Relaxed crystal structures

ScNb5C6 (C2/m), relaxed in r2SCAN:
{"group": "C2/m", "cell": {"a": 5.506, "b": 9.533, "c": 5.51, "beta": 109.46}, "sites": [["Sc", "2a", 0, 0, 0], ["Nb", "2d", 0, 0.5, 0.5], ["Nb", "4g", 0, 0.3341, 0], ["Nb", "4h", 0, 0.1637, 0.5], ["C", "4i", 0.2525, 0, 0.7496], ["C", "8j", 0.2472, 0.3319, 0.7455]]}
